Relaxed surfaces of I2N2Zn3Mg (Pbca)

Miller indices refer to the conventional cell with roughly a = 6.3 Å, b = 12.8 Å, c = 16.2 Å. A slab's termination, or an adsorbate's site, needn't be the most stable one. Unless it was free, the lattice is the bulk crystal's, which may come from another functional.

A (010) slab (16 I, 8 Mg, 16 N and 24 Zn atoms), relaxed in r2SCAN+rVV10 with the first 20 atoms held:
64
Lattice="6.2241 0 0 0 16.369 0 0 0 26.9972" pbc="T T F"
Mg 4.684 2.444 11.607
Mg 1.572 5.741 11.607
Zn 4.936 9.976 12.15
Zn 1.824 14.577 12.15
Zn 2.867 12.025 13.243
Zn 5.979 12.528 13.243
I 1.538 9.242 13.274
I 4.65 15.311 13.274
N 4.754 3.088 13.535
N 1.642 5.096 13.535
N 4.583 11.273 13.462
N 1.471 13.281 13.462
I 1.574 1.058 13.723
I 4.686 7.127 13.723
Zn 0.245 3.841 13.754
Zn 3.357 4.343 13.754
Zn 4.4 1.792 14.847
Zn 1.288 6.393 14.847
Mg 4.653 10.628 15.39
Mg 1.541 13.925 15.39
N 5.112 3.142 7.112
Zn 0.444 4.09 7.118
Zn 3.556 4.094 7.118
N 2 5.042 7.112
I 5.616 8.554 7.166
I 2.504 15.999 7.166
Zn 5.078 2.042 8.549
Zn 1.966 6.143 8.549
Mg 4.875 10.476 8.941
Mg 1.763 14.078 8.941
I 2.091 11.202 9.267
I 5.203 13.352 9.267
N 5.015 1.049 10.142
N 1.903 7.135 10.142
Zn 0.334 8.19 10.105
Zn 3.446 16.364 10.105
Zn 0.364 0.093 10.376
Zn 3.476 8.092 10.376
I 2.024 2.982 10.457
I 5.136 5.202 10.457
N 4.992 9.175 10.488
N 1.88 15.378 10.488
N 4.345 0.991 16.509
N 1.233 7.194 16.509
I 1.088 11.167 16.54
I 4.2 13.387 16.54
Zn 2.748 8.277 16.622
Zn 5.86 16.276 16.622
Zn 2.779 0.005 16.892
Zn 5.891 8.179 16.892
N 4.321 9.234 16.855
N 1.209 15.32 16.855
I 1.021 3.017 17.73
I 4.133 5.167 17.73
Mg 4.461 2.291 18.056
Mg 1.349 5.893 18.056
Zn 4.258 10.226 18.449
Zn 1.146 14.327 18.449
I 3.72 0.37 19.831
I 0.608 7.815 19.831
N 4.224 11.327 19.885
Zn 2.668 12.275 19.879
Zn 5.78 12.279 19.879
N 1.112 13.227 19.885

A (010) slab (16 I, 8 Mg, 16 N and 24 Zn atoms), relaxed in r2SCAN+rVV10 with the first 28 atoms held:
64
Lattice="6.2241 0 0 0 16.369 0 0 0 26.5269" pbc="T T F"
I 2.098 11.259 11.524
I 5.21 13.295 11.524
N 5.06 1.019 11.578
N 1.948 7.166 11.578
Zn 0.494 0.162 11.679
Zn 3.606 8.022 11.679
Zn 0.494 8.347 11.713
Zn 3.606 16.207 11.713
N 5.06 9.203 11.813
N 1.948 15.35 11.813
I 2.098 3.074 11.868
I 5.21 5.11 11.868
Mg 4.684 2.444 12.992
Mg 1.572 5.741 12.992
Zn 4.936 9.976 13.535
Zn 1.824 14.577 13.535
Zn 2.867 12.025 14.627
Zn 5.979 12.528 14.627
I 1.538 9.242 14.659
I 4.65 15.311 14.659
N 4.583 11.273 14.847
N 1.471 13.281 14.847
N 4.754 3.088 14.92
N 1.642 5.096 14.92
I 1.574 1.058 15.108
Zn 0.245 3.841 15.139
Zn 3.357 4.343 15.139
I 4.686 7.127 15.108
I 1.724 9.858 6.756
I 4.836 14.695 6.756
Zn 4.095 9.766 7.76
Zn 0.983 14.788 7.76
Zn 0.402 11.902 8.24
Zn 3.514 12.651 8.24
N 4.887 3.139 8.546
N 1.775 5.046 8.546
I 1.717 0.721 8.567
Zn 0.217 4.099 8.55
Zn 3.329 4.085 8.55
I 4.829 7.463 8.567
N 4.846 11.315 8.554
N 1.734 13.239 8.554
Zn 4.969 2.01 9.965
Zn 1.857 6.175 9.965
Mg 4.782 10.713 10.49
Mg 1.67 13.84 10.49
Zn 4.31 1.501 15.949
Zn 1.198 6.683 15.949
Mg 4.699 10.803 16.913
Mg 1.587 13.751 16.913
N 4.387 0.922 17.808
N 1.275 7.263 17.808
Zn 2.807 8.38 17.897
Zn 5.92 16.173 17.897
Zn 5.905 8.255 17.984
N 4.388 9.222 18.044
I 1.2 11.137 18.016
I 4.312 13.417 18.016
N 1.276 15.331 18.044
Zn 2.793 16.298 17.984
Mg 4.732 2.584 18.739
Mg 1.62 5.6 18.739
I 1.266 2.91 19.239
I 4.378 5.274 19.239

A (011) slab (32 I, 16 Mg, 32 N and 48 Zn atoms), relaxed in r2SCAN+rVV10 with the first 64 atoms held:
128
Lattice="6.2241 0 0 0 20.7488 0 0 0 33.469" pbc="T T F"
N 5.06 18.361 12.189
N 1.642 2.882 12.32
N 1.642 13.212 12.263
N 4.276 8.131 12.375
Mg 4.684 20.353 12.429
Zn 1.288 4.711 12.558
Zn 3.357 12.483 12.552
Zn 2.618 7.393 12.822
Zn 0.494 17.747 12.795
Zn 0.245 12.086 12.861
Zn 3.357 2.423 12.956
Zn 5.73 7.116 12.995
Zn 3.606 17.511 13.021
Zn 0.245 2.026 13.265
Zn 4.4 9.798 13.258
N 1.164 6.378 13.442
Mg 1.572 14.905 13.388
N 4.754 11.627 13.497
N 4.754 1.298 13.554
N 1.948 16.897 13.627
I 1.574 9.91 14.596
I 5.21 15.098 14.662
I 4.126 4.935 14.933
I 1.574 20.56 14.95
Zn 4.4 1.081 15.386
Mg 1.541 6.123 15.432
Mg 4.684 12.304 15.414
Zn 1.824 17.346 15.461
I 2.098 13.492 15.913
I 4.65 18.615 15.896
I 1.014 3.329 16.184
I 4.65 8.517 16.25
N 4.276 1.529 17.219
N 1.471 6.8 17.35
N 1.471 17.129 17.292
N 5.06 12.048 17.404
Mg 4.653 3.522 17.459
Zn 1.824 8.628 17.588
Zn 5.979 16.4 17.582
Zn 2.618 0.915 17.825
Zn 0.494 11.311 17.851
Zn 2.867 16.004 17.89
Zn 5.979 6.34 17.985
Zn 3.606 11.034 18.024
Zn 5.73 0.68 18.051
Zn 2.867 5.944 18.294
Zn 4.936 13.716 18.288
Mg 1.541 18.822 18.417
N 1.948 10.296 18.471
N 4.583 15.545 18.526
N 4.583 5.215 18.584
N 1.164 0.066 18.657
I 1.538 13.827 19.625
I 4.126 19.016 19.691
I 1.538 3.729 19.98
I 5.21 8.853 19.962
Zn 4.936 4.999 20.415
Mg 4.653 16.221 20.443
Zn 1.288 0.515 20.49
Mg 1.572 10.041 20.462
I 4.686 1.784 20.925
I 1.014 17.409 20.943
I 2.098 7.246 21.214
I 4.686 12.435 21.28
N 1.556 9.259 7.248
N 4.419 14.385 7.316
N 1.63 19.699 7.31
N 4.823 4.157 7.416
Zn 0.051 8.381 7.719
Zn 3.049 8.353 7.718
Zn 1.656 0.691 7.796
Zn 0.179 3.399 7.883
Zn 5.915 13.54 7.88
Zn 2.885 13.598 7.863
Zn 0.119 18.869 7.921
Zn 3.302 3.327 7.952
Zn 3.136 18.918 7.988
Zn 4.745 5.868 8.058
Mg 4.415 16.073 8.305
N 1.719 2.441 8.385
N 4.672 7.696 8.4
Mg 1.572 10.85 8.399
N 1.295 12.851 8.548
N 4.736 18.083 8.483
I 1.599 16.431 9.302
I 1.671 5.832 9.41
I 4.247 11.129 9.598
I 5.055 0.914 9.795
Zn 4.898 18.178 10.344
Mg 1.399 2.301 10.403
Mg 4.639 8.323 10.358
Zn 1.372 13.29 10.39
I 1.058 9.484 10.974
I 4.747 14.857 11.027
I 2.004 20.05 11.222
I 4.798 4.539 11.301
N 5.21 5.426 22.225
Mg 4.819 7.406 22.301
N 1.524 0.417 22.381
N 1.586 10.677 22.382
N 4.324 15.987 22.401
Zn 1.375 12.556 22.488
Zn 0.707 4.769 22.642
Zn 3.15 20.316 22.762
Zn 3.959 4.172 22.956
Zn 3.24 10.088 23.023
Zn 2.623 15.388 22.97
Zn 5.721 14.912 23.062
Zn 4.502 17.702 23.092
Zn 0.02 20.24 23.054
N 1.205 14.199 23.378
Zn 0.125 10.02 23.453
N 2.151 4.004 23.595
N 4.694 9.033 23.605
N 4.618 19.49 23.596
Mg 1.631 2.018 23.737
I 5.23 2.49 24.73
I 1.75 17.466 24.811
Zn 2.424 5.161 25.037
Zn 4.11 8.101 25.128
I 1.424 7.617 25.217
Mg 1.579 13.807 25.295
Mg 3.964 19.383 25.566
I 4.275 14.139 25.709
I 0.875 11.247 25.979
I 2.066 0.597 26.113
I 4.492 5.94 26.517
I 5.173 18.364 27.623

A (102) slab (48 I, 24 Mg, 48 N and 72 Zn atoms), relaxed in r2SCAN+rVV10 with the first 84 atoms held:
192
Lattice="12.7503 0 0 0 20.5645 0 0 0 29.0971" pbc="T T F"
I 0.225 4.542 11.459
I 6.6 4.52 11.488
I 6.151 14.824 11.459
I 12.526 14.802 11.488
Zn 9.546 3.176 11.776
Zn 9.58 13.458 11.776
I 3.359 9.312 11.881
I 3.016 19.595 11.881
Zn 0.256 8.236 12.029
Zn 6.119 18.519 12.029
Zn 6.631 7.54 12.114
Zn 12.494 17.822 12.114
I 9.734 6.464 12.262
I 9.391 16.746 12.262
Zn 3.204 2.319 12.367
Zn 3.171 12.601 12.367
I 6.151 0.974 12.655
I 12.526 0.952 12.684
I 6.6 11.235 12.684
I 0.225 11.257 12.655
I 3.359 5.808 13.125
I 3.016 16.09 13.125
N 9.445 2.853 13.615
N 9.68 13.136 13.615
N 0.037 7.797 13.85
N 6.339 18.08 13.85
N 6.412 7.694 13.986
N 12.714 17.976 13.986
Zn 9.58 1.033 14.057
Zn 9.546 11.316 14.057
N 3.07 2.379 14.239
Zn 7.723 3.393 14.182
Zn 0.256 5.953 14.202
N 3.305 12.661 14.239
Zn 11.402 13.676 14.182
Zn 6.119 16.235 14.202
Mg 4.484 8.249 14.32
Mg 10.859 8.268 14.296
Mg 1.892 18.532 14.32
Mg 8.267 18.55 14.296
Zn 7.723 8.939 14.49
Zn 11.402 19.222 14.49
Zn 1.348 3.069 14.608
Zn 5.027 13.352 14.608
Mg 4.484 3.741 14.801
Mg 10.859 3.76 14.777
Mg 1.892 14.023 14.801
Mg 8.267 14.042 14.777
Zn 6.631 6.056 14.896
Zn 1.348 8.616 14.916
N 9.445 9.63 14.859
Zn 12.494 16.339 14.896
Zn 5.027 18.898 14.916
N 9.68 19.912 14.859
Zn 3.171 0.693 15.04
Zn 3.204 10.976 15.04
N 0.037 4.315 15.111
N 6.339 14.597 15.111
N 6.412 4.212 15.247
N 12.714 14.494 15.247
N 3.07 9.156 15.482
N 3.305 19.438 15.482
I 9.734 6.201 15.972
I 9.391 16.483 15.972
I 0.225 0.774 16.413
I 6.6 0.752 16.442
I 12.526 11.035 16.442
I 6.151 11.057 16.413
Zn 9.58 9.69 16.731
Zn 9.546 19.972 16.731
I 3.359 5.545 16.835
I 3.016 15.827 16.835
Zn 0.256 4.469 16.983
Zn 6.119 14.751 16.983
Zn 6.631 3.773 17.068
Zn 12.494 14.055 17.068
I 9.734 2.697 17.216
I 9.391 12.979 17.216
Zn 3.171 8.833 17.321
Zn 3.204 19.116 17.321
I 0.225 7.489 17.609
I 6.6 7.467 17.638
I 12.526 17.749 17.638
I 6.151 17.771 17.609
I 9.694 1.248 6.424
I 9.432 11.531 6.424
I 2.026 3.465 6.824
I 4.349 13.747 6.824
I 5.828 5.931 7.017
I 0.547 16.213 7.017
Zn 11.743 1.145 7.72
Zn 3.452 5.37 7.745
Zn 7.382 11.427 7.72
Zn 2.923 15.652 7.745
I 3.509 9.619 7.906
I 2.866 19.901 7.906
N 9.527 6.568 8.715
N 9.598 16.85 8.715
N 6.4 1.374 8.975
N 12.725 11.657 8.975
N 0.026 1.276 9.227
Mg 2.007 1.752 9.209
Mg 8.272 1.917 9.157
N 6.349 11.558 9.227
Mg 4.368 12.034 9.209
Mg 10.853 12.199 9.157
Zn 9.602 4.855 9.254
Zn 9.523 15.138 9.254
N 3.144 6.188 9.447
Zn 7.944 7.179 9.394
N 3.231 16.47 9.447
Zn 11.181 17.462 9.394
Mg 4.718 7.487 9.452
Zn 0.166 9.929 9.496
Mg 1.658 17.769 9.452
Zn 6.209 20.211 9.496
Zn 1.592 7.141 9.728
Zn 4.783 17.423 9.728
Mg 10.934 7.496 9.754
Mg 8.191 17.778 9.754
Zn 5.008 2.14 9.862
N 9.762 3.127 9.92
Zn 1.367 12.422 9.862
N 9.363 13.41 9.92
Zn 11.585 2.559 10.018
Zn 7.54 12.841 10.018
N 0.091 8.149 10.129
Zn 6.613 9.872 10.1
N 6.284 18.431 10.129
Zn 12.512 20.155 10.1
N 6.495 8 10.282
N 12.63 18.282 10.282
Zn 3.146 4.55 10.395
Zn 3.229 14.833 10.395
N 3.3 2.668 10.518
N 3.075 12.95 10.518
I 9.668 9.971 10.584
I 9.457 20.253 10.584
I 3.293 2.038 18.513
I 3.082 12.32 18.513
N 9.675 9.341 18.579
N 9.451 19.624 18.579
Zn 9.521 7.459 18.702
Zn 9.604 17.741 18.702
N 0.12 4.009 18.815
N 6.255 14.291 18.815
Zn 0.238 2.137 18.997
N 6.466 3.86 18.968
Zn 6.137 12.419 18.997
N 12.66 14.142 18.968
Zn 5.21 9.45 19.079
Zn 1.165 19.732 19.079
N 3.387 8.882 19.177
Zn 11.383 9.869 19.235
N 2.988 19.164 19.177
Zn 7.742 20.151 19.235
Mg 4.559 4.513 19.343
Mg 1.816 14.795 19.343
Zn 7.967 4.868 19.37
Zn 11.158 15.151 19.37
Zn 6.541 2.08 19.601
Mg 11.093 4.522 19.645
Zn 12.584 12.363 19.601
Mg 8.033 14.804 19.645
Zn 1.569 4.83 19.704
N 9.519 5.821 19.65
Zn 4.806 15.112 19.704
N 9.606 16.103 19.65
Zn 3.227 7.153 19.843
Zn 3.148 17.436 19.843
N 12.725 0.451 19.87
Mg 1.897 10.092 19.94
Mg 8.382 10.257 19.888
N 6.401 10.733 19.87
Mg 4.478 20.375 19.94
Mg 10.743 20.539 19.888
N 6.35 0.352 20.122
N 0.025 10.635 20.122
N 3.152 5.441 20.382
N 3.223 15.724 20.382
I 9.884 2.39 21.191
I 9.241 12.672 21.191
Zn 1.007 0.582 21.377
Zn 9.827 6.639 21.353
Zn 5.368 10.864 21.377
Zn 9.298 16.922 21.353
I 12.203 6.078 22.08
I 6.922 16.361 22.08
I 8.402 8.544 22.273
I 10.724 18.826 22.273
I 3.057 0.478 22.673
I 3.318 10.761 22.673

A (021) slab (32 I, 16 Mg, 32 N and 48 Zn atoms), relaxed in r2SCAN+rVV10 with the first 46 atoms held:
128
Lattice="6.2241 0 0 0 35.1332 0 0 0 26.0873" pbc="T T F"
N 1.948 12.418 10.87
N 1.164 29.985 10.87
Zn 4.936 6.786 11.216
Zn 4.4 24.353 11.216
N 1.642 1.736 11.696
Zn 4.936 15.748 11.673
N 1.471 19.303 11.696
Zn 4.4 33.314 11.673
Zn 3.357 0.955 11.765
Zn 5.979 18.522 11.765
Zn 0.245 0.487 11.948
I 5.21 10.608 11.885
Zn 2.867 18.054 11.948
I 4.126 28.175 11.885
N 4.583 17.432 12.425
N 4.754 34.998 12.425
I 2.098 8.711 12.624
I 1.014 26.277 12.624
Mg 1.572 11.604 12.704
Mg 1.541 29.17 12.704
I 1.538 15.471 12.987
I 1.574 33.038 12.987
N 5.06 6.691 13.1
N 4.276 24.257 13.1
Mg 1.572 3.037 13.259
Mg 1.541 20.603 13.259
Zn 0.494 5.929 13.505
Zn 2.618 23.496 13.505
Zn 3.606 5.639 13.655
Zn 5.73 23.206 13.655
Mg 4.684 8.531 13.901
Mg 4.653 26.098 13.901
N 1.948 4.877 14.059
N 1.164 22.444 14.059
I 4.686 13.663 14.173
I 4.65 31.23 14.173
I 5.21 2.857 14.535
Mg 4.653 17.531 14.456
I 4.126 20.424 14.535
Mg 4.684 35.097 14.456
N 1.642 11.703 14.735
N 1.471 29.27 14.735
Zn 3.357 11.081 15.212
Zn 5.979 28.648 15.212
I 2.098 0.96 15.274
I 1.014 18.526 15.274
N 4.446 4.058 7.234
N 4.89 21.624 7.234
Zn 5.948 3.099 7.55
Zn 3.388 20.665 7.55
Zn 2.922 3.139 7.582
I 5.01 12.075 7.601
Zn 0.19 20.706 7.582
I 4.326 29.641 7.601
I 1.928 15.156 7.922
I 1.185 32.722 7.922
Mg 1.544 0.291 7.973
Mg 1.568 17.857 7.973
N 1.321 2.251 8.07
N 1.791 19.818 8.07
I 4.994 17.512 8.177
I 4.342 35.079 8.177
Mg 4.792 14.581 8.506
Mg 4.544 32.147 8.506
Mg 4.457 5.529 8.563
Mg 4.879 23.096 8.563
N 1.689 9.316 8.901
N 1.423 26.883 8.901
Zn 0.14 8.397 9.208
Zn 2.972 25.963 9.208
Zn 3.213 8.384 9.274
Zn 6.123 25.951 9.274
N 4.794 7.364 9.422
N 4.542 24.931 9.422
I 1.674 5.49 9.701
Zn 1.772 10.936 9.74
I 1.438 23.057 9.701
Zn 1.34 28.502 9.74
Zn 1.286 2.565 10.012
Zn 1.826 20.132 10.012
N 5.049 14.348 10.459
N 4.287 31.914 10.459
I 4.819 3.497 10.808
Zn 0.508 13.594 10.763
I 4.517 21.063 10.808
Zn 2.604 31.161 10.763
Zn 3.65 13.182 10.927
Zn 5.686 30.748 10.927
N 4.77 9.859 15.451
Zn 1.324 13.348 15.545
N 4.566 27.425 15.451
Zn 1.788 30.914 15.545
Zn 0.309 10.634 15.715
Zn 2.804 28.2 15.715
Zn 1.881 4.579 15.956
Zn 1.231 22.146 15.956
N 4.231 16.836 16.28
N 5.105 34.403 16.28
Zn 2.598 15.971 16.532
Zn 0.514 33.538 16.532
I 4.785 6.068 16.62
N 1.127 14.825 16.613
I 4.551 23.635 16.62
N 1.985 32.392 16.613
I 1.549 8.163 16.724
Zn 4.063 8.579 16.661
Zn 5.66 15.665 16.735
I 1.563 25.73 16.724
Zn 5.273 26.145 16.661
Zn 3.676 33.232 16.735
Zn 4.988 0.693 17.494
Zn 4.349 18.259 17.494
N 1.815 4.008 17.677
N 1.297 21.574 17.677
Zn 0.26 3.135 18.043
Zn 2.852 20.702 18.043
Zn 3.365 3.111 18.05
Zn 5.971 20.678 18.05
N 4.933 2.262 18.406
I 0.884 11.496 18.401
N 4.403 19.829 18.406
I 2.228 29.063 18.401
Mg 1.351 14.265 18.553
Mg 1.761 31.832 18.553
I 4.17 14.027 18.709
I 5.166 31.594 18.709
I 1.013 16.994 19.227
I 2.099 34.561 19.227
